Relaxed surfaces of Rh3Ru7Si10La10 (P-4m2)

Miller indices refer to the conventional cell with roughly a = 4.2 Å, c = 35.8 Å. A slab's termination, or an adsorbate's site, needn't be the most stable one. Unless it was free, the lattice is the bulk crystal's, which may come from another functional.

A (001) slab (10 La, 3 Rh, 7 Ru and 10 Si atoms), relaxed in r2SCAN:
30
Lattice="4.2072 0 0 0 4.2072 0 0 0 49.3861" pbc="T T F"
La 0 2.104 7.904
Si 2.104 0 8.979
Ru 0 0 10.148
Ru 2.104 2.104 10.15
Si 0 2.104 11.332
La 2.104 0 12.434
La 0 2.104 15.075
Si 2.104 0 16.169
Rh 0 0 17.402
Ru 2.104 2.104 17.402
Si 0 2.104 18.633
La 2.104 0 19.714
La 0 2.104 22.379
Si 2.104 0 23.458
Rh 0 0 24.693
Ru 2.104 2.104 24.693
Si 0 2.104 25.928
La 2.104 0 27.007
La 0 2.104 29.672
Si 2.104 0 30.753
Rh 0 0 31.984
Ru 2.104 2.104 31.984
Si 0 2.104 33.217
La 2.104 0 34.311
La 0 2.104 36.952
Si 2.104 0 38.054
Ru 0 0 39.238
Ru 2.104 2.104 39.236
Si 0 2.104 40.407
La 2.104 0 41.483

A (100) slab (30 La, 9 Rh, 21 Ru and 30 Si atoms), relaxed in r2SCAN with the first 30 atoms held:
90
Lattice="4.2072 0 0 0 36.453 0 0 0 26.1581" pbc="T T F"
Rh 0 0 12.027
Si 2.104 1.235 12.027
La 2.104 4.987 12.027
Rh 0 7.3 12.027
Si 2.104 8.533 12.027
La 2.104 12.316 12.027
Ru 0 14.584 12.027
Si 2.104 15.758 12.027
La 2.104 19.58 12.027
Ru 0 21.869 12.027
Si 2.104 23.045 12.027
La 2.104 26.835 12.027
Rh 0 29.153 12.027
Si 2.104 30.386 12.027
La 2.104 34.141 12.027
Ru 2.104 0 14.131
La 0 2.312 14.131
Si 0 6.067 14.131
Ru 2.104 7.299 14.131
La 0 9.618 14.131
Si 0 13.408 14.131
Ru 2.104 14.583 14.131
La 0 16.873 14.131
Si 0 20.695 14.131
Ru 2.104 21.87 14.131
La 0 24.137 14.131
Si 0 27.92 14.131
Ru 2.104 29.154 14.131
La 0 31.466 14.131
Si 0 35.218 14.131
La 2.104 12.811 7.418
La 2.104 20.164 7.407
La 2.104 5.454 7.604
La 2.104 27.306 7.598
La 2.104 34.628 7.596
Si 2.104 15.759 7.731
Si 2.104 1.222 7.818
Si 2.104 8.5 7.815
Si 2.104 23.108 7.763
Si 2.104 30.356 7.815
Ru 0 14.612 7.907
Ru 0 21.948 7.916
Rh 0 0.083 8.003
Rh 0 7.371 8.006
Rh 0 29.222 8.003
La 0 9.674 9.834
La 0 16.866 9.767
La 0 24.163 9.815
La 0 31.507 9.849
La 0 2.36 9.854
Si 0 13.366 9.932
Ru 2.104 14.542 9.928
Si 0 20.656 9.925
Ru 2.104 21.827 9.931
Si 0 6.023 9.97
Ru 2.104 7.249 9.965
Si 0 27.871 9.969
Ru 2.104 29.096 9.963
Si 0 35.179 9.967
Ru 2.104 36.404 9.963
Rh 0 0.036 16.184
Si 2.104 1.265 16.197
Rh 0 7.338 16.182
Si 2.104 8.569 16.194
Ru 0 14.644 16.228
Si 2.104 15.816 16.218
Ru 0 21.903 16.232
Si 2.104 23.078 16.234
Rh 0 29.184 16.183
Si 2.104 30.413 16.201
La 2.104 4.944 16.358
La 2.104 12.314 16.385
La 2.104 19.573 16.373
La 2.104 26.79 16.354
La 2.104 34.103 16.364
Ru 2.104 7.215 18.148
Ru 2.104 29.045 18.146
Ru 2.104 36.373 18.153
Ru 2.104 14.59 18.255
Ru 2.104 21.81 18.251
Si 0 6.066 18.39
Si 0 13.449 18.424
Si 0 20.66 18.415
Si 0 27.897 18.388
Si 0 35.228 18.399
La 0 1.727 18.714
La 0 9.01 18.719
La 0 16.403 18.72
La 0 23.615 18.74
La 0 30.846 18.72

A (115) slab (40 La, 12 Rh, 28 Ru and 40 Si atoms), relaxed in r2SCAN:
120
Lattice="5.9499 0 0 2.975 39.3711 0 0 0 25.7713" pbc="T T F"
Si 1.512 4.722 7.302
La 4.508 5.563 7.564
Si 7.457 36.606 7.836
La 1.479 14.697 7.876
La 4.498 37.27 7.904
La 7.467 29.621 8.067
Si 4.454 14.246 8.197
La 4.453 22.013 8.18
Si 4.48 29.098 8.25
Rh 2.933 3.302 8.544
Ru 6.039 3.34 8.563
La 1.478 10.056 8.628
Si 7.428 21.709 8.709
La 4.461 0.817 8.884
Rh 2.907 34.959 8.858
Ru 6.063 34.995 8.883
La 4.469 32.435 9.013
Ru 3.034 12.479 9.051
Ru 5.873 12.479 9.051
La 4.455 17.545 9.193
La 7.439 24.86 9.231
Rh 5.879 27.424 9.244
Ru 3.086 27.459 9.274
Si 1.495 1.643 9.538
Si 4.454 10.54 9.464
Ru 2.897 20.026 9.641
Ru 6.014 20.024 9.64
Si 7.442 33.153 9.674
Si 4.459 25.539 9.916
Si 1.481 18.096 10.05
Si 4.447 3.993 10.316
La 1.45 5.002 10.448
Si 4.454 35.43 10.614
Si 1.478 12.323 10.864
Si 7.427 27.674 11.028
La 7.409 36.443 10.96
La 4.446 7.796 11.237
La 4.453 13.316 11.247
Ru 2.981 2.312 11.296
Rh 5.936 2.322 11.297
Ru 2.958 10.494 11.318
Ru 5.946 10.496 11.319
Si 4.458 19.944 11.444
La 4.435 28.666 11.423
Ru 2.973 33.693 11.501
Rh 5.948 33.698 11.506
La 4.453 38.881 11.68
La 1.478 15.483 11.772
Rh 2.973 25.882 11.792
Ru 5.944 25.88 11.788
Si 1.475 8.685 11.886
La 7.439 20.908 11.894
Ru 2.956 18.134 11.967
Ru 5.953 18.129 11.964
La 4.475 23.185 12.016
La 7.438 31.031 11.978
Si 4.46 0.596 12.123
Si 4.464 32.047 12.446
Si 4.452 16.395 12.58
Si 7.437 24.183 12.662
Si 1.488 2.824 13.109
Si 4.452 10.613 13.191
Si 7.439 34.33 13.326
Si 4.46 26.41 13.649
La 4.476 3.822 13.756
Ru 2.956 8.874 13.804
Ru 5.953 8.879 13.807
La 4.463 35.346 13.794
La 1.488 6.1 13.877
Si 1.474 18.323 13.885
Rh 2.973 1.124 13.98
Ru 5.945 1.127 13.984
La 1.479 11.525 14
La 7.428 27.497 14.092
Si 4.457 7.064 14.327
Rh 2.972 32.679 14.266
Ru 5.948 32.685 14.27
La 7.409 37.712 14.349
La 4.452 13.692 14.524
Ru 2.957 16.514 14.454
Ru 5.946 16.512 14.452
La 4.446 19.212 14.533
Ru 2.98 24.694 14.475
Rh 5.935 24.685 14.474
Si 4.452 38.704 14.744
La 4.433 29.935 14.812
Si 1.477 14.685 14.907
Si 7.428 30.948 15.157
La 7.398 22.005 15.324
Si 4.446 23.014 15.456
Si 1.48 8.911 15.721
Si 4.459 1.468 15.855
Ru 2.897 6.981 16.13
Ru 6.013 6.983 16.131
Si 4.467 33.224 16.097
Si 7.444 25.364 16.233
Si 4.453 16.469 16.307
La 1.489 2.148 16.54
Ru 6.061 38.92 16.498
Rh 8.854 38.954 16.528
La 4.454 9.463 16.577
Ru 3.033 14.53 16.721
Ru 5.872 14.53 16.72
La 7.444 33.943 16.758
La 4.46 26.191 16.888
Ru 3.087 31.383 16.889
Rh 5.881 31.419 16.913
Si 1.477 5.299 17.061
La 1.477 16.953 17.144
Rh 2.931 23.706 17.227
Ru 6.037 23.668 17.209
Si 7.454 37.28 17.521
La 4.453 4.995 17.59
Si 4.452 12.763 17.575
La 4.491 36.757 17.704
La 1.477 12.312 17.894
La 7.472 29.108 17.867
Si 4.481 29.772 17.936
La 4.507 21.444 18.207
Si 7.46 22.286 18.47

A (111) slab (40 La, 12 Rh, 28 Ru and 40 Si atoms), relaxed in r2SCAN with the first 44 atoms held:
120
Lattice="5.9499 0 0 2.975 36.5742 0 0 0 27.6963" pbc="T T F"
La 4.462 11.912 11.686
Si 1.487 13 11.775
Si 4.462 15.343 11.966
La 1.487 16.454 12.057
Rh 2.975 36.09 12.167
Ru 5.95 36.09 12.167
La 4.462 19.152 12.277
Si 7.437 20.264 12.368
Si 4.462 22.606 12.559
La 7.437 23.694 12.648
Ru 2.975 6.791 12.761
Rh 5.95 6.792 12.761
La 4.462 26.383 12.867
Si 7.437 27.465 12.956
Si 4.462 29.922 13.156
La 7.437 30.998 13.244
Ru 2.975 14.051 13.353
Ru 5.95 14.052 13.353
La 4.462 33.665 13.462
Si 7.437 34.738 13.549
Si 1.487 0.626 13.75
La 4.462 1.699 13.838
Ru 2.975 21.314 13.946
Ru 5.95 21.312 13.946
La 1.487 4.366 14.055
Si 4.462 5.442 14.143
Si 1.487 7.9 14.344
La 4.462 8.981 14.432
Ru 2.975 28.573 14.539
Rh 5.95 28.572 14.539
La 1.487 11.67 14.652
Si 4.462 12.759 14.74
Si 1.487 15.101 14.932
La 4.462 16.212 15.022
Ru 2.975 35.848 15.132
Rh 5.95 35.848 15.132
La 7.437 18.91 15.242
Si 4.462 20.022 15.333
Si 7.437 22.364 15.524
La 4.462 23.452 15.613
Rh 2.975 6.55 15.726
Ru 5.95 6.549 15.726
La 7.437 26.141 15.833
Si 4.462 27.223 15.921
La 4.484 2.251 7.797
Si 1.499 1.577 7.951
La 1.498 5.175 8
La 4.471 9.168 8.314
Si 4.487 5.743 8.405
La 1.493 12.281 8.644
Si 1.479 8.609 8.655
Ru 2.98 28.99 8.819
Rh 5.95 28.986 8.808
Si 4.467 13.075 8.91
La 4.464 16.53 8.96
Si 1.49 15.762 9.139
La 7.438 19.616 9.173
Ru 0.114 0.183 9.306
Rh 2.9 0.152 9.292
Si 4.463 20.262 9.508
La 4.464 23.646 9.467
Si 7.439 22.971 9.703
La 7.47 26.776 9.67
Rh 2.977 7.069 9.817
Ru 5.955 7.076 9.803
La 4.427 31.039 9.968
Si 4.461 27.637 10.06
La 7.439 34.355 10.058
Si 7.438 30.142 10.238
Ru 2.974 14.301 10.299
Ru 5.953 14.304 10.3
Si 4.461 35.165 10.517
Si 4.459 0.992 10.861
Ru 2.979 21.548 10.899
Ru 5.948 21.548 10.899
La 1.46 2.101 11.008
La 4.442 4.569 11.154
Si 1.483 5.696 11.194
Si 4.463 8.17 11.415
La 1.5 9.311 11.563
Rh 2.978 28.802 11.619
Ru 5.945 28.801 11.612
Si 7.434 29.708 16.082
La 4.441 30.846 16.107
Ru 2.979 13.813 16.327
Ru 5.949 13.81 16.327
La 7.41 33.274 16.307
Si 4.459 34.383 16.442
Si 4.461 0.212 16.776
Ru 2.98 21.077 16.92
Ru 5.948 21.075 16.919
Si 1.489 5.173 17.073
La 1.49 1.02 17.243
La 4.43 4.278 17.316
Si 4.462 7.68 17.284
Rh 2.983 28.391 17.499
Ru 5.946 28.387 17.516
La 1.52 8.509 17.648
Si 1.491 12.494 17.692
Si 4.466 14.894 17.885
La 4.467 11.607 18.021
Rh 2.899 35.234 18.008
Ru 6.061 35.204 17.994
La 1.49 15.731 18.307
Si 7.439 19.792 18.297
Ru 2.978 6.304 18.51
Rh 5.948 6.304 18.52
Si 4.466 22.193 18.468
La 4.464 18.911 18.666
Si 7.435 26.946 18.75
La 7.442 23.074 18.867
Si 4.489 29.775 18.884
La 4.478 26.327 19.004
Ru 2.975 13.593 19.164
Ru 5.958 13.595 19.164
La 7.454 30.258 19.35
Si 7.447 33.824 19.363
La 4.482 33.146 19.528
Ru 2.97 20.903 19.755
Ru 5.959 20.901 19.755

A (102) slab (30 La, 9 Rh, 21 Ru and 30 Si atoms), relaxed in r2SCAN with the first 42 atoms held:
90
Lattice="4.2072 0 0 0 37.4116 0 0 0 30.2151" pbc="T T F"
Rh 0 27.46 12.441
Si 0 18.745 12.588
La 0 37.299 12.553
Si 2.104 28.661 12.718
La 2.104 10.108 12.753
Ru 2.104 19.89 12.852
Ru 0 12.318 13.263
Si 0 3.546 13.397
La 0 22.099 13.362
Si 2.104 13.462 13.527
La 2.104 32.32 13.563
Ru 2.104 4.747 13.675
Rh 0 34.573 14.083
La 0 7.006 14.196
Si 0 25.785 14.213
La 2.104 17.186 14.387
Si 2.104 35.776 14.36
Ru 2.104 26.987 14.491
Ru 0 19.416 14.902
Si 0 10.699 15.049
La 0 29.24 15.011
La 2.104 2.021 15.204
Si 2.104 20.562 15.166
Ru 2.104 11.844 15.313
Rh 0 4.274 15.725
La 0 14.075 15.828
Si 0 32.896 15.855
Si 2.104 5.475 16.002
La 2.104 24.255 16.019
Ru 2.104 34.1 16.132
Rh 0 26.513 16.54
Si 0 17.799 16.688
La 0 36.352 16.652
Si 2.104 27.715 16.818
La 2.104 9.162 16.853
Ru 2.104 18.944 16.952
Ru 0 11.372 17.363
Si 0 2.599 17.497
La 0 21.153 17.462
Si 2.104 12.515 17.627
La 2.104 31.374 17.662
Ru 2.104 3.801 17.774
La 2.104 27.086 7.657
Si 0 20 8.379
Rh 0 28.684 8.603
La 0 22.901 8.775
Si 2.104 29.874 8.78
Ru 2.104 21.039 8.881
La 2.104 33.734 9.351
La 2.104 18.435 10.081
Si 0 26.788 10.121
Rh 0 35.528 10.176
Si 2.104 36.664 10.245
Ru 2.104 27.961 10.418
Ru 0 20.501 10.836
Si 0 11.701 10.897
La 2.104 3.57 10.979
La 0 30.342 10.995
Si 2.104 21.647 11.16
Ru 2.104 12.757 11.281
La 0 14.64 11.271
Rh 0 5.338 11.812
La 2.104 25.166 11.84
Si 0 33.787 11.795
Si 2.104 6.497 11.912
Ru 2.104 34.973 12.065
Rh 0 33.685 18.131
Si 0 24.717 18.316
La 0 6.098 18.379
Ru 2.104 25.903 18.382
Si 2.104 34.866 18.429
La 2.104 16.608 18.937
Ru 0 18.495 18.935
Si 0 9.597 19.039
La 2.104 0.913 19.268
Si 2.104 19.546 19.321
Ru 2.104 10.742 19.378
La 0 27.51 19.364
Rh 0 3.303 19.781
Si 0 31.972 19.998
Ru 2.104 33.124 20.029
Si 2.104 4.468 20.098
La 0 12.772 20.154
La 0 34.794 20.974
Ru 0 10.149 21.326
La 2.104 8.278 21.421
Si 0 1.388 21.486
Ru 2.104 2.594 21.61
Si 2.104 11.174 21.85
La 0 4.063 22.675

A (102) slab (50 La, 15 Rh, 35 Ru and 50 Si atoms), relaxed in r2SCAN with the first 42 atoms held:
150
Lattice="4.2072 0 0 0 37.4116 0 0 0 38.4139" pbc="T T F"
Rh 0 26.513 16.54
Si 0 17.799 16.688
La 0 36.352 16.652
Si 2.104 27.715 16.818
La 2.104 9.162 16.853
Ru 2.104 18.944 16.952
Ru 0 11.372 17.363
Si 0 2.599 17.497
La 0 21.153 17.462
Si 2.104 12.515 17.627
La 2.104 31.374 17.662
Ru 2.104 3.801 17.774
Rh 0 33.626 18.182
La 0 6.06 18.296
Si 0 24.839 18.313
La 2.104 16.239 18.487
Si 2.104 34.83 18.46
Ru 2.104 26.041 18.59
Ru 0 18.47 19.001
Si 0 9.752 19.148
La 0 28.294 19.11
La 2.104 1.075 19.304
Si 2.104 19.616 19.266
Ru 2.104 10.897 19.412
Rh 0 3.328 19.824
La 0 13.129 19.927
Si 0 31.95 19.954
Si 2.104 4.529 20.101
La 2.104 23.309 20.118
Ru 2.104 33.153 20.232
Rh 0 25.567 20.64
Si 0 16.853 20.787
La 0 35.406 20.752
Si 2.104 26.769 20.917
La 2.104 8.215 20.952
Ru 2.104 17.998 21.051
Ru 0 10.426 21.462
Si 0 1.653 21.596
La 0 20.207 21.561
Si 2.104 11.569 21.726
La 2.104 30.427 21.761
Ru 2.104 2.854 21.874
La 2.104 27.271 7.662
Si 0 20.494 8.438
Rh 0 28.84 8.651
La 0 23.382 8.762
Si 2.104 30.026 8.864
Ru 2.104 21.549 8.978
La 2.104 33.651 9.382
La 2.104 18.838 9.99
Si 0 26.91 10.132
Rh 0 35.459 10.187
Si 2.104 36.602 10.231
Ru 2.104 28.089 10.461
Si 0 11.892 10.923
Ru 0 20.914 10.895
La 2.104 3.56 11.016
La 0 30.417 11.085
La 0 14.795 11.206
Si 2.104 21.964 11.308
Ru 2.104 12.974 11.367
La 2.104 25.247 11.803
Rh 0 5.29 11.886
Si 0 33.769 11.855
Si 2.104 6.456 11.995
Ru 2.104 34.953 12.09
Si 0 19.024 12.448
La 0 37.345 12.449
La 2.104 10.239 12.458
Rh 0 27.526 12.472
Ru 2.104 20.088 12.847
Si 2.104 28.721 12.793
Ru 0 12.512 13.316
Si 0 3.473 13.454
Si 2.104 13.63 13.645
La 0 22.288 13.57
La 2.104 32.289 13.641
Ru 2.104 4.667 13.736
Rh 0 34.592 14.13
La 0 7.041 14.224
La 2.104 17.293 14.179
Si 0 25.815 14.182
Si 2.104 35.797 14.353
Ru 2.104 27 14.495
Ru 0 19.414 14.863
Si 0 10.764 14.989
La 0 29.27 15.072
La 2.104 1.959 15.226
Si 2.104 20.555 15.194
Ru 2.104 11.871 15.304
Rh 0 4.26 15.754
La 0 14.141 15.884
Si 0 32.917 15.878
Si 2.104 5.464 16.016
La 2.104 24.3 16.027
Ru 2.104 34.12 16.147
Rh 0 32.665 22.262
La 0 5.07 22.387
Si 0 23.902 22.383
La 2.104 15.223 22.524
Si 2.104 33.864 22.535
Ru 2.104 25.105 22.661
Ru 0 17.49 23.111
Si 0 8.812 23.218
La 0 27.377 23.221
La 2.104 0.097 23.348
Si 2.104 18.595 23.431
Ru 2.104 9.953 23.552
Rh 0 2.37 23.915
Si 0 30.987 24.059
Si 2.104 3.548 24.228
La 0 12.066 24.248
La 2.104 22.308 24.17
Ru 2.104 32.191 24.281
Rh 0 24.653 24.661
La 2.104 7.068 24.831
Si 0 15.727 24.765
La 0 34.497 24.778
Si 2.104 25.836 24.986
Ru 2.104 16.839 25.098
Si 0 0.645 25.619
Ru 0 9.272 25.567
Ru 2.104 1.832 25.933
Si 2.104 10.332 25.974
La 0 19.119 25.959
La 2.104 29.456 26.037
Rh 0 31.826 26.309
Si 0 22.793 26.423
Ru 2.104 23.975 26.497
La 0 4.119 26.604
Si 2.104 33.009 26.556
Ru 0 16.365 27.047
Si 0 7.378 27.084
La 2.104 14.545 27.207
La 2.104 36.361 27.372
Ru 2.104 8.421 27.511
Si 2.104 17.446 27.491
La 0 25.552 27.519
Rh 0 1.285 27.934
Ru 2.104 31.353 28.236
Si 2.104 2.452 28.276
Si 0 30.199 28.26
La 0 10.467 28.44
La 0 33.049 29.147
Ru 0 7.737 29.418
La 2.104 5.894 29.646
Si 0 36.759 29.605
Ru 2.104 0.55 29.76
Si 2.104 8.782 29.974
La 0 1.996 30.86

A (101) slab (30 La, 9 Rh, 21 Ru and 30 Si atoms), relaxed in r2SCAN with the first 34 atoms held:
90
Lattice="4.2072 0 0 0 36.695 0 0 0 28.037" pbc="T T F"
Ru 0 13.523 11.723
Si 2.104 14.689 11.858
Si 0 34.262 11.999
Ru 2.104 35.489 12.141
La 2.104 18.486 12.296
La 0 1.091 12.406
Ru 0 20.76 12.559
Si 2.104 21.928 12.694
Si 0 4.821 12.837
Ru 2.104 6.045 12.978
La 2.104 25.693 13.128
La 0 8.349 13.244
Rh 0 27.996 13.394
Si 2.104 29.221 13.535
Si 0 12.114 13.678
Ru 2.104 13.281 13.813
La 2.104 32.951 13.966
La 0 15.556 14.076
Rh 0 35.248 14.231
Si 2.104 36.475 14.372
Si 0 19.353 14.514
Ru 2.104 20.52 14.649
La 2.104 3.507 14.803
La 0 22.772 14.908
Rh 0 5.805 15.068
Si 2.104 7.029 15.209
Si 0 26.53 15.342
Ru 2.104 27.755 15.484
La 2.104 10.788 15.643
La 0 30.052 15.749
Ru 0 13.041 15.903
Si 2.104 14.207 16.038
Si 0 33.78 16.179
Ru 2.104 35.007 16.321
La 2.104 20.012 7.717
Si 0 35.03 7.727
La 0 1.277 7.86
Ru 2.104 36.087 8.158
Ru 0 21.605 8.539
Si 0 5.299 8.611
La 0 8.273 8.613
Si 2.104 22.809 8.609
La 2.104 26.664 8.784
Ru 2.104 6.42 8.976
Si 0 12.528 9.418
La 0 15.502 9.423
Rh 0 28.559 9.414
Si 2.104 29.704 9.371
La 2.104 33.504 9.428
Ru 2.104 13.663 9.707
Rh 0 35.814 10.122
Si 2.104 0.353 10.294
Si 0 19.94 10.29
La 2.104 3.973 10.523
Ru 2.104 21.061 10.471
La 0 23.441 10.754
Rh 0 6.324 10.946
Si 2.104 7.545 11.073
Si 0 26.974 11.192
La 2.104 11.224 11.326
Ru 2.104 28.183 11.344
La 0 30.561 11.548
La 2.104 17.996 16.523
La 0 0.676 16.669
Ru 0 20.303 16.732
Si 2.104 21.457 16.89
Si 0 4.307 16.972
Ru 2.104 5.526 17.111
La 2.104 25.041 17.319
La 0 7.924 17.484
Rh 0 27.491 17.528
Si 2.104 28.682 17.711
Si 0 11.507 17.777
Ru 2.104 12.669 17.977
Rh 0 34.923 18.275
La 2.104 32.961 18.445
La 0 14.901 18.561
Si 2.104 36.033 18.585
Si 0 18.748 18.71
Ru 2.104 19.913 18.713
Rh 0 5.446 19.07
La 2.104 3.493 19.26
Si 2.104 6.558 19.373
La 0 21.659 19.425
Si 0 25.781 19.447
Ru 2.104 26.988 19.42
Ru 0 12.298 19.982
La 2.104 10.419 20.211
Si 2.104 13.357 20.346
La 0 28.584 20.301

A (114) slab (40 La, 12 Rh, 28 Ru and 40 Si atoms), relaxed in r2SCAN with the first 46 atoms held:
120
Lattice="5.9499 0 0 0 38.3461 0 0 0 27.8985" pbc="T T F"
La 4.462 10.323 11.822
Si 4.462 29.348 11.774
La 1.487 30.374 12.109
Si 1.487 11.361 12.161
Ru 0 35.577 12.242
Rh 2.975 35.577 12.242
Si 1.487 21.446 12.324
La 1.487 2.433 12.376
Si 4.462 3.459 12.711
La 4.462 22.484 12.662
Rh 0 27.714 12.805
Ru 2.975 27.714 12.805
Si 4.462 13.595 12.89
La 4.462 32.917 12.939
La 1.487 14.655 13.236
Si 1.487 33.941 13.273
Ru 0 19.867 13.373
Ru 2.975 19.866 13.373
Si 1.487 5.803 13.476
La 1.487 25.049 13.5
La 4.462 6.835 13.813
Si 4.462 26.08 13.836
Ru 0 12.018 13.94
Ru 2.975 12.017 13.94
Si 4.462 36.289 14.04
La 4.462 17.228 14.076
Si 1.487 18.289 14.422
La 1.487 37.313 14.374
Ru 0 4.169 14.507
Rh 2.975 4.17 14.508
Si 1.487 28.424 14.602
La 1.487 9.4 14.65
La 4.462 29.45 14.937
Si 4.462 10.438 14.989
Rh 0 34.653 15.07
Ru 2.975 34.653 15.07
La 4.462 1.51 15.204
Si 4.462 20.523 15.152
Si 1.487 2.536 15.539
La 1.487 21.56 15.49
Ru 0 26.791 15.633
Rh 2.975 26.79 15.633
Si 1.487 12.672 15.718
La 1.487 31.994 15.767
La 4.462 13.732 16.064
Si 4.462 33.018 16.101
Si 1.508 7.929 8.024
La 4.494 8.638 8.067
Si 4.491 38.299 8.476
La 1.533 0.667 8.578
La 1.5 11.503 8.871
Ru 0.118 6.289 9.043
Rh 2.905 6.255 9.022
Si 1.511 30.337 8.984
La 4.506 31.099 9.132
La 4.472 3.737 9.287
Si 4.474 12.022 9.374
Si 4.465 22.488 9.524
Rh 5.886 36.688 9.544
Ru 3.094 36.726 9.563
La 1.493 23.232 9.688
Si 1.491 4.48 9.891
La 1.494 34.176 9.871
La 4.467 15.308 10.111
Rh 2.912 28.748 10.069
Ru 0.112 28.784 10.086
Si 1.493 14.612 10.195
La 4.463 26.24 10.451
Si 4.469 34.93 10.457
Ru 3.054 20.919 10.61
Ru 5.872 20.918 10.611
Si 4.46 6.776 10.729
La 1.488 18.487 10.865
Ru 0.003 12.961 11.038
Ru 2.979 12.956 11.034
Si 1.491 27.024 11.024
La 1.465 7.844 11.111
Si 1.487 37.258 11.257
Si 4.464 19.242 11.59
La 4.44 38.321 11.599
Rh 0.003 5.069 11.704
Ru 2.972 5.065 11.701
Ru 2.986 18.948 16.208
Ru 5.948 18.955 16.21
Si 4.466 4.832 16.298
La 4.437 24.044 16.29
Si 1.486 25.108 16.614
Ru 0 11.092 16.773
Ru 2.978 11.094 16.774
La 1.488 5.586 16.851
La 1.493 16.291 16.915
Si 1.495 35.344 16.851
Ru 3.086 3.077 17.234
Rh 5.885 3.109 17.249
Si 4.47 17.296 17.209
Si 4.468 27.435 17.417
La 4.471 36.115 17.438
Si 1.49 9.524 17.821
Ru 0.115 33.58 17.788
Rh 2.913 33.616 17.807
La 4.465 8.572 17.946
Si 1.497 19.548 17.988
La 1.494 28.187 18.005
La 1.529 0.761 18.19
Si 4.484 1.505 18.327
Ru 3.093 25.633 18.312
Rh 5.883 25.671 18.33
Si 4.464 11.825 18.528
La 4.477 20.276 18.746
La 4.508 31.265 18.745
Ru 0.082 17.844 18.942
Ru 2.907 17.842 18.94
Si 1.513 32.024 18.891
La 1.489 12.561 19.175
La 1.529 23.374 19.333
Si 4.489 24.069 19.42
Ru 0 10.267 19.49
Ru 2.977 10.269 19.49
La 4.468 15.554 19.886
Si 1.493 16.292 20.052
